Relaxed structures from a DFT study of CH3OH adsorbed on Ir(111) precovered with 3.9 F per nm²

They can include metastable forms and reference structures, such as a clean host or a free molecule. Learned potentials proposed many of the starting structures, and made any amorphous part.

A slab (CF4H4Ir96O), relaxed in rev-vdW-DF2 with the first 64 atoms held:
106
Lattice="10.9144 0 0 -5.4572 9.4522 0 0 0 27.5" pbc="T T F"
Ir 1.364 0.788 6
Ir 4.093 0.788 6
Ir 6.822 0.788 6
Ir 9.55 0.788 6
Ir 0 3.151 6
Ir 2.729 3.151 6
Ir 5.457 3.151 6
Ir 8.186 3.151 6
Ir -1.364 5.514 6
Ir 1.364 5.514 6
Ir 4.093 5.514 6
Ir 6.822 5.514 6
Ir -2.729 7.877 6
Ir 0 7.877 6
Ir 2.729 7.877 6
Ir 5.457 7.877 6
Ir 0 0 8.228
Ir 2.729 0 8.228
Ir 5.457 0 8.228
Ir 8.186 0 8.228
Ir -1.364 2.363 8.228
Ir 1.364 2.363 8.228
Ir 4.093 2.363 8.228
Ir 6.822 2.363 8.228
Ir -2.729 4.726 8.228
Ir 0 4.726 8.228
Ir 2.729 4.726 8.228
Ir 5.457 4.726 8.228
Ir -4.093 7.089 8.228
Ir -1.364 7.089 8.228
Ir 1.364 7.089 8.228
Ir 4.093 7.089 8.228
Ir 0 1.575 10.456
Ir 2.729 1.575 10.456
Ir 5.457 1.575 10.456
Ir 8.186 1.575 10.456
Ir -1.364 3.938 10.456
Ir 1.364 3.938 10.456
Ir 4.093 3.938 10.456
Ir 6.822 3.938 10.456
Ir -2.729 6.301 10.456
Ir 0 6.301 10.456
Ir 2.729 6.301 10.456
Ir 5.457 6.301 10.456
Ir -4.093 8.665 10.456
Ir -1.364 8.665 10.456
Ir 1.364 8.665 10.456
Ir 4.093 8.665 10.456
Ir 1.364 0.788 12.684
Ir 4.093 0.788 12.684
Ir 6.822 0.788 12.684
Ir 9.55 0.788 12.684
Ir 0 3.151 12.684
Ir 2.729 3.151 12.684
Ir 5.457 3.151 12.684
Ir 8.186 3.151 12.684
Ir -1.364 5.514 12.684
Ir 1.364 5.514 12.684
Ir 4.093 5.514 12.684
Ir 6.822 5.514 12.684
Ir -2.729 7.877 12.684
Ir 0 7.877 12.684
Ir 2.729 7.877 12.684
Ir 5.457 7.877 12.684
Ir 0.009 0 14.882
Ir 2.735 0.022 14.914
Ir 5.463 0.024 14.917
Ir 8.188 0.001 14.884
Ir -1.361 2.362 14.881
Ir 1.388 2.367 14.945
Ir 0.022 4.713 14.909
Ir 2.747 4.71 14.932
Ir 5.461 4.702 14.95
Ir 8.171 4.708 14.911
Ir -4.088 7.083 14.877
Ir -1.36 7.088 14.873
Ir 1.368 7.085 14.876
Ir 4.099 7.081 14.881
Ir 4.099 2.359 14.987
Ir 6.808 2.368 14.953
Ir -0.025 1.547 17.065
Ir 2.712 1.524 17.128
Ir 5.494 1.529 17.133
Ir 8.239 1.54 17.064
Ir -1.349 3.93 17.056
Ir 1.33 3.953 17.141
Ir 4.097 3.973 17.124
Ir 6.862 3.954 17.132
Ir -2.714 6.319 17.059
Ir -0.004 6.312 17.059
Ir 2.733 6.343 17.057
Ir 5.463 6.342 17.065
Ir -4.099 8.635 17.063
Ir -1.353 8.611 17.058
Ir 1.393 8.631 17.062
Ir 4.108 8.657 17.077
F 2.691 1.476 19.081
F 5.537 1.459 19.061
F 3.996 3.986 19.121
F 6.931 3.992 19.073
O 1.512 4.068 19.248
H 2.502 3.891 19.419
H 0.668 2.27 19.942
H -0.369 3.754 20.02
C 0.643 3.349 20.152
H 0.997 3.543 21.174

A slab (CF4H4Ir96O), relaxed in rev-vdW-DF2 with the first 64 atoms held:
106
Lattice="10.9144 0 0 -5.4572 9.4522 0 0 0 27.5" pbc="T T F"
Ir 1.364 0.788 6
Ir 4.093 0.788 6
Ir 6.822 0.788 6
Ir 9.55 0.788 6
Ir 0 3.151 6
Ir 2.729 3.151 6
Ir 5.457 3.151 6
Ir 8.186 3.151 6
Ir -1.364 5.514 6
Ir 1.364 5.514 6
Ir 4.093 5.514 6
Ir 6.822 5.514 6
Ir -2.729 7.877 6
Ir 0 7.877 6
Ir 2.729 7.877 6
Ir 5.457 7.877 6
Ir 0 0 8.228
Ir 2.729 0 8.228
Ir 5.457 0 8.228
Ir 8.186 0 8.228
Ir -1.364 2.363 8.228
Ir 1.364 2.363 8.228
Ir 4.093 2.363 8.228
Ir 6.822 2.363 8.228
Ir -2.729 4.726 8.228
Ir 0 4.726 8.228
Ir 2.729 4.726 8.228
Ir 5.457 4.726 8.228
Ir -4.093 7.089 8.228
Ir -1.364 7.089 8.228
Ir 1.364 7.089 8.228
Ir 4.093 7.089 8.228
Ir 0 1.575 10.456
Ir 2.729 1.575 10.456
Ir 5.457 1.575 10.456
Ir 8.186 1.575 10.456
Ir -1.364 3.938 10.456
Ir 1.364 3.938 10.456
Ir 4.093 3.938 10.456
Ir 6.822 3.938 10.456
Ir -2.729 6.301 10.456
Ir 0 6.301 10.456
Ir 2.729 6.301 10.456
Ir 5.457 6.301 10.456
Ir -4.093 8.665 10.456
Ir -1.364 8.665 10.456
Ir 1.364 8.665 10.456
Ir 4.093 8.665 10.456
Ir 1.364 0.788 12.684
Ir 4.093 0.788 12.684
Ir 6.822 0.788 12.684
Ir 9.55 0.788 12.684
Ir 0 3.151 12.684
Ir 2.729 3.151 12.684
Ir 5.457 3.151 12.684
Ir 8.186 3.151 12.684
Ir -1.364 5.514 12.684
Ir 1.364 5.514 12.684
Ir 4.093 5.514 12.684
Ir 6.822 5.514 12.684
Ir -2.729 7.877 12.684
Ir 0 7.877 12.684
Ir 2.729 7.877 12.684
Ir 5.457 7.877 12.684
Ir 2.738 0.018 14.909
Ir 1.387 2.349 14.909
Ir 6.807 2.349 14.912
Ir 9.55 2.354 14.88
Ir 0.012 4.723 14.877
Ir 2.747 4.718 14.907
Ir 5.449 4.713 14.902
Ir 8.188 4.719 14.876
Ir -4.088 7.085 14.879
Ir -1.357 7.094 14.879
Ir 1.369 7.106 14.916
Ir 4.099 7.102 14.919
Ir 5.446 9.44 14.919
Ir 5.479 0.008 14.952
Ir 4.094 2.35 14.962
Ir 2.732 9.431 14.958
Ir -0.014 1.595 17.057
Ir 2.696 1.553 17.122
Ir 5.49 1.577 17.121
Ir 8.224 1.617 17.066
Ir -1.352 3.94 17.072
Ir 1.341 3.955 17.064
Ir 4.1 3.97 17.136
Ir 6.87 3.956 17.054
Ir -2.717 6.289 17.073
Ir -0.011 6.271 17.062
Ir 2.732 6.273 17.057
Ir 5.496 6.289 17.061
Ir -4.065 8.627 17.058
Ir -1.379 8.61 17.06
Ir 1.362 8.634 17.138
Ir 4.133 8.655 17.142
F 2.671 1.517 19.087
F 5.458 1.672 19.124
F 1.339 8.569 19.075
F 4.189 8.614 19.09
O 4.292 3.879 19.247
H 4.619 2.932 19.422
H 2.304 3.739 19.917
H 3.096 5.367 20.014
C 3.231 4.285 20.143
H 3.561 4.065 21.167

A slab (CF4H4Ir96O), relaxed in rev-vdW-DF2 with the first 64 atoms held:
106
Lattice="10.9144 0 0 -5.4572 9.4522 0 0 0 27.5" pbc="T T F"
Ir 1.364 0.788 6
Ir 4.093 0.788 6
Ir 6.822 0.788 6
Ir 9.55 0.788 6
Ir 0 3.151 6
Ir 2.729 3.151 6
Ir 5.457 3.151 6
Ir 8.186 3.151 6
Ir -1.364 5.514 6
Ir 1.364 5.514 6
Ir 4.093 5.514 6
Ir 6.822 5.514 6
Ir -2.729 7.877 6
Ir 0 7.877 6
Ir 2.729 7.877 6
Ir 5.457 7.877 6
Ir 0 0 8.228
Ir 2.729 0 8.228
Ir 5.457 0 8.228
Ir 8.186 0 8.228
Ir -1.364 2.363 8.228
Ir 1.364 2.363 8.228
Ir 4.093 2.363 8.228
Ir 6.822 2.363 8.228
Ir -2.729 4.726 8.228
Ir 0 4.726 8.228
Ir 2.729 4.726 8.228
Ir 5.457 4.726 8.228
Ir -4.093 7.089 8.228
Ir -1.364 7.089 8.228
Ir 1.364 7.089 8.228
Ir 4.093 7.089 8.228
Ir 0 1.575 10.456
Ir 2.729 1.575 10.456
Ir 5.457 1.575 10.456
Ir 8.186 1.575 10.456
Ir -1.364 3.938 10.456
Ir 1.364 3.938 10.456
Ir 4.093 3.938 10.456
Ir 6.822 3.938 10.456
Ir -2.729 6.301 10.456
Ir 0 6.301 10.456
Ir 2.729 6.301 10.456
Ir 5.457 6.301 10.456
Ir -4.093 8.665 10.456
Ir -1.364 8.665 10.456
Ir 1.364 8.665 10.456
Ir 4.093 8.665 10.456
Ir 1.364 0.788 12.684
Ir 4.093 0.788 12.684
Ir 6.822 0.788 12.684
Ir 9.55 0.788 12.684
Ir 0 3.151 12.684
Ir 2.729 3.151 12.684
Ir 5.457 3.151 12.684
Ir 8.186 3.151 12.684
Ir -1.364 5.514 12.684
Ir 1.364 5.514 12.684
Ir 4.093 5.514 12.684
Ir 6.822 5.514 12.684
Ir -2.729 7.877 12.684
Ir 0 7.877 12.684
Ir 2.729 7.877 12.684
Ir 5.457 7.877 12.684
Ir 2.74 0.012 14.925
Ir 5.449 0.014 14.945
Ir 8.184 0.001 14.882
Ir -1.363 2.362 14.88
Ir 1.389 2.351 14.92
Ir 6.809 2.365 14.95
Ir 0.007 4.725 14.879
Ir 2.757 4.71 14.921
Ir 8.171 4.712 14.907
Ir -4.086 7.084 14.877
Ir -1.36 7.108 14.903
Ir 1.366 7.089 14.878
Ir 4.098 7.082 14.884
Ir -5.451 9.451 14.882
Ir 4.102 2.36 14.988
Ir 5.46 4.701 14.953
Ir -2.725 6.309 17.049
Ir 8.244 1.543 17.063
Ir -0.014 1.564 17.069
Ir 2.688 1.568 17.127
Ir 5.505 1.55 17.122
Ir -1.327 3.933 17.059
Ir 1.334 3.952 17.063
Ir 4.074 3.974 17.136
Ir 6.872 3.954 17.13
Ir 0.015 6.278 17.062
Ir 2.725 6.326 17.066
Ir 5.465 6.343 17.063
Ir -4.12 8.638 17.059
Ir -1.344 8.613 17.14
Ir 1.414 8.633 17.063
Ir 4.108 8.658 17.075
F 2.722 1.443 19.132
F 5.532 1.535 19.065
F 4.044 4.033 19.065
F 6.951 3.991 19.068
O -1.55 8.706 19.246
H 3.564 0.199 19.418
H 0.427 8.865 19.949
H -0.351 7.232 20.03
C -0.499 8.312 20.158
H -0.849 8.53 21.176

A slab (CF4H4Ir96O), relaxed in rev-vdW-DF2 with the first 64 atoms held:
106
Lattice="10.9144 0 0 -5.4572 9.4522 0 0 0 27.5" pbc="T T F"
Ir 1.364 0.788 6
Ir 4.093 0.788 6
Ir 6.822 0.788 6
Ir 9.55 0.788 6
Ir 0 3.151 6
Ir 2.729 3.151 6
Ir 5.457 3.151 6
Ir 8.186 3.151 6
Ir -1.364 5.514 6
Ir 1.364 5.514 6
Ir 4.093 5.514 6
Ir 6.822 5.514 6
Ir -2.729 7.877 6
Ir 0 7.877 6
Ir 2.729 7.877 6
Ir 5.457 7.877 6
Ir 0 0 8.228
Ir 2.729 0 8.228
Ir 5.457 0 8.228
Ir 8.186 0 8.228
Ir -1.364 2.363 8.228
Ir 1.364 2.363 8.228
Ir 4.093 2.363 8.228
Ir 6.822 2.363 8.228
Ir -2.729 4.726 8.228
Ir 0 4.726 8.228
Ir 2.729 4.726 8.228
Ir 5.457 4.726 8.228
Ir -4.093 7.089 8.228
Ir -1.364 7.089 8.228
Ir 1.364 7.089 8.228
Ir 4.093 7.089 8.228
Ir 0 1.575 10.456
Ir 2.729 1.575 10.456
Ir 5.457 1.575 10.456
Ir 8.186 1.575 10.456
Ir -1.364 3.938 10.456
Ir 1.364 3.938 10.456
Ir 4.093 3.938 10.456
Ir 6.822 3.938 10.456
Ir -2.729 6.301 10.456
Ir 0 6.301 10.456
Ir 2.729 6.301 10.456
Ir 5.457 6.301 10.456
Ir -4.093 8.665 10.456
Ir -1.364 8.665 10.456
Ir 1.364 8.665 10.456
Ir 4.093 8.665 10.456
Ir 1.364 0.788 12.684
Ir 4.093 0.788 12.684
Ir 6.822 0.788 12.684
Ir 9.55 0.788 12.684
Ir 0 3.151 12.684
Ir 2.729 3.151 12.684
Ir 5.457 3.151 12.684
Ir 8.186 3.151 12.684
Ir -1.364 5.514 12.684
Ir 1.364 5.514 12.684
Ir 4.093 5.514 12.684
Ir 6.822 5.514 12.684
Ir -2.729 7.877 12.684
Ir 0 7.877 12.684
Ir 2.729 7.877 12.684
Ir 5.457 7.877 12.684
Ir 5.465 0.011 14.907
Ir 8.187 0.013 14.901
Ir 1.366 2.362 14.88
Ir 4.115 2.354 14.918
Ir 9.541 2.36 14.907
Ir -0.002 4.736 14.911
Ir 2.735 4.719 14.885
Ir 5.476 4.712 14.916
Ir -4.07 7.079 14.921
Ir -1.36 7.066 14.947
Ir 1.349 7.083 14.905
Ir 4.099 7.088 14.882
Ir -5.455 9.449 14.883
Ir -2.722 9.444 14.884
Ir 6.827 2.37 14.961
Ir 8.176 4.729 14.953
Ir 1.383 8.643 17.045
Ir 8.233 1.548 17.143
Ir 0.032 1.565 17.069
Ir 2.72 1.564 17.07
Ir 5.434 1.551 17.129
Ir -1.318 3.901 17.057
Ir 1.385 3.908 17.066
Ir 4.057 3.951 17.067
Ir 6.809 3.955 17.12
Ir -2.732 6.317 17.133
Ir 0.037 6.292 17.131
Ir 2.76 6.297 17.061
Ir 5.425 6.321 17.061
Ir 4.11 8.643 17.065
Ir -4.099 8.688 17.069
Ir -1.375 8.688 17.057
F 5.552 1.497 19.144
F 6.728 3.974 19.07
F 0.096 6.261 19.081
F -2.746 6.354 19.071
O 8.06 1.474 19.257
H 7.067 1.627 19.422
H 8.84 3.342 19.853
H -0.997 1.895 20.032
C 8.894 2.277 20.128
H 8.53 2.136 21.154
